Relaxed surfaces of BaAg2Se2 (I41/amd)

Miller indices refer to the conventional cell with roughly a = 6.6 Å, c = 13.6 Å. A slab's termination, or an adsorbate's site, needn't be the most stable one. Unless it was free, the lattice is the bulk crystal's, which may come from another functional.

A (100) slab (16 Ag, 8 Ba and 16 Se atoms), relaxed in r2SCAN with the first 20 atoms held:
40
Lattice="6.5907 0 0 0 13.665 0 0 0 27.3337" pbc="T T F"
Ag 0 0 11.195
Ag 3.295 0 11.195
Se 1.648 1.87 11.195
Ba 1.648 5.124 11.195
Se 4.943 5.287 11.195
Se 1.648 8.378 11.195
Ba 4.943 8.541 11.195
Se 4.943 11.795 11.195
Ag 4.943 3.416 12.843
Ag 1.648 10.249 12.843
Se 4.943 1.546 14.491
Ba 1.648 1.708 14.491
Se 1.648 4.962 14.491
Ag 0 6.832 14.491
Ag 3.295 6.832 14.491
Se 4.943 8.703 14.491
Ba 4.943 11.957 14.491
Se 1.648 12.119 14.491
Ag 4.943 3.416 16.138
Ag 1.648 10.249 16.138
Ba 1.648 1.749 7.948
Ba 4.943 11.916 7.948
Se 4.943 1.444 8.015
Se 1.648 4.981 8.002
Se 4.943 8.684 8.002
Se 1.648 12.221 8.015
Ag 0 6.832 8.055
Ag 3.295 6.832 8.055
Ag 4.943 3.353 9.585
Ag 1.648 10.312 9.585
Ba 1.648 5.161 17.682
Ba 4.943 8.504 17.682
Se 1.648 1.876 18.078
Se 4.943 5.008 18.117
Se 1.648 8.657 18.117
Se 4.943 11.789 18.078
Ag 0 0 18.158
Ag 3.295 0 18.158
Ag 4.943 2.278 18.568
Ag 1.648 11.387 18.568

A (105) slab (40 Ag, 20 Ba and 40 Se atoms), relaxed in r2SCAN with the first 38 atoms held:
100
Lattice="13.1813 0 0 -3.2953 17.8371 0 0 0 28.4227" pbc="T T F"
Se -1.648 15.51 12.152
Se 4.943 15.51 12.152
Ba 1.648 5.007 12.634
Ba 8.238 5.007 12.634
Se 4.943 5.069 12.783
Se 11.534 5.069 12.783
Ag 0 8.705 12.949
Ag 3.295 8.705 12.949
Ag 6.591 8.705 12.949
Ag 9.886 8.705 12.949
Ag 1.648 17.624 12.949
Ag 8.238 17.624 12.949
Se 1.648 12.341 13.115
Se 8.238 12.341 13.115
Ba -1.648 12.403 13.265
Ba 4.943 12.403 13.265
Se 1.648 1.901 13.746
Se 8.238 1.901 13.746
Ag 1.648 14.58 14.211
Ag 8.238 14.58 14.211
Se -1.648 9.422 14.677
Se 4.943 9.422 14.677
Ba -1.648 16.756 15.158
Ba 4.943 16.756 15.158
Se 1.648 16.818 15.308
Se 8.238 16.818 15.308
Ag 0 2.617 15.474
Ag 3.295 2.617 15.474
Ag 6.591 2.617 15.474
Ag 9.886 2.617 15.474
Ag 1.648 11.536 15.474
Ag 8.238 11.536 15.474
Se 1.648 6.253 15.639
Se 8.238 6.253 15.639
Ba 4.943 6.315 15.789
Ba 11.534 6.315 15.789
Se -1.648 13.65 16.27
Se 4.943 13.65 16.27
Se 4.728 6.728 8.056
Se 11.312 6.75 8.078
Ba 1.401 6.385 8.42
Ba 8.017 6.374 8.405
Se 1.681 14.205 8.707
Se 8.055 14.228 8.84
Ag 4.887 8.859 9.303
Ag 11.436 8.796 9.507
Se 1.605 3.644 9.716
Se 8.231 3.656 9.727
Ag 5.701 13.469 9.689
Ba 8.351 11.216 10.114
Ba 1.602 11.329 10.064
Ag 11.337 5.947 10.442
Ag 4.759 5.996 10.45
Se -1.63 11.099 10.387
Se 4.947 11.082 10.387
Ag 5.813 3.329 10.512
Ag 12.384 3.286 10.497
Ag 3.274 14.808 10.455
Ag 0.158 14.871 10.539
Ag 9.808 14.698 10.556
Ba 1.582 0.592 10.651
Ba 8.1 0.615 10.652
Se 4.829 0.84 10.695
Se 11.404 0.761 10.671
Ag 7.181 15.621 10.889
Se 1.654 8.043 11.17
Se 8.223 8.017 11.177
Ag 10.894 2.521 12.74
Ag 4.304 2.526 12.755
Ag 1.055 8.806 15.655
Ag 7.664 8.798 15.656
Se 4.947 3.304 17.246
Se 11.515 3.277 17.252
Ag 2.679 13.495 17.509
Se 8.227 10.487 17.727
Se 1.636 10.584 17.76
Ba -1.666 10.729 17.776
Ba 5.01 10.696 17.772
Ag 9.174 7.998 17.911
Ag 2.559 8.068 17.91
Ag 9.737 14.297 17.885
Ag 0.074 14.454 17.87
Se 1.647 0.241 18.029
Se 8.259 0.231 18.042
Ag 1.446 5.425 17.998
Ag 8.037 5.362 17.984
Ag 6.625 14.335 17.965
Ba 4.842 0.102 18.31
Ba 8.3 17.827 18.361
Se 4.952 7.657 18.705
Se 11.588 7.665 18.696
Ag 4.181 15.67 18.683
Ag 1.531 2.549 18.903
Ag 8.047 2.464 19.093
Se 1.841 14.92 19.569
Se 8.211 14.95 19.716
Ba 4.682 4.937 20.017
Ba 11.299 4.935 20
Se 1.414 4.586 20.348
Se 7.997 4.591 20.364

A (103) slab (24 Ag, 12 Ba and 24 Se atoms), relaxed in r2SCAN with the first 22 atoms held:
60
Lattice="12.4609 0 0 3.4858 12.712 0 0 0 27.0414" pbc="T T F"
Ag 3.005 4.301 11.647
Ag 4.748 10.657 11.647
Se 4.288 0.533 11.982
Se 6.031 6.889 11.982
Se 10.519 5.658 12.919
Se 12.262 12.014 12.919
Ba 9.736 2.456 13.052
Ba 11.479 8.812 13.052
Ag 5.75 1.84 13.521
Ag 6.621 5.018 13.521
Ag 12.852 5.018 13.521
Ag 7.493 8.196 13.521
Ag 8.364 11.374 13.521
Ag 14.595 11.374 13.521
Ba 1.763 1.225 13.989
Ba 3.506 7.581 13.989
Se 2.724 4.379 14.123
Se 4.466 10.735 14.123
Se 7.211 3.148 15.059
Se 8.954 9.504 15.059
Ag 10.237 5.735 15.394
Ag 11.98 12.091 15.394
Se 11.261 5.32 8.21
Se 13.226 11.911 8.422
Se 3.347 4.296 9.159
Se 5.056 10.677 9.169
Ag 9.797 1.627 9.339
Ba 2.426 1.194 9.467
Ba 4.099 7.477 9.487
Ag 11.842 3.577 9.819
Ag 12.706 6.505 9.83
Ag 5.577 3.591 9.98
Ag 13.564 10.018 10.023
Ag 15.215 12.309 10.104
Ba 8.91 6.146 10.204
Ag 7.265 10.052 10.271
Ba 10.549 12.372 10.269
Se 7.907 2.957 10.522
Se 9.622 9.31 10.506
Se 14.108 7.952 11.325
Se 12.493 1.743 11.369
Se 11.468 1.938 15.672
Se 13.339 8.441 15.716
Se 3.593 0.724 16.519
Se 5.363 7.083 16.535
Ba 4.436 4.02 16.772
Ag 7.72 6.341 16.77
Ba 6.075 10.246 16.838
Ag 12.231 4.084 16.938
Ag 13.882 6.375 17.018
Ag 5.923 0.089 17.062
Ag 12.118 0.104 17.223
Ag 14.74 9.888 17.211
Ba 9.073 2.486 17.575
Ba 10.886 8.916 17.555
Ag 1.703 2.054 17.703
Se 9.929 5.716 17.872
Se 11.638 12.097 17.882
Se 1.76 4.482 18.619
Se 3.724 11.073 18.831
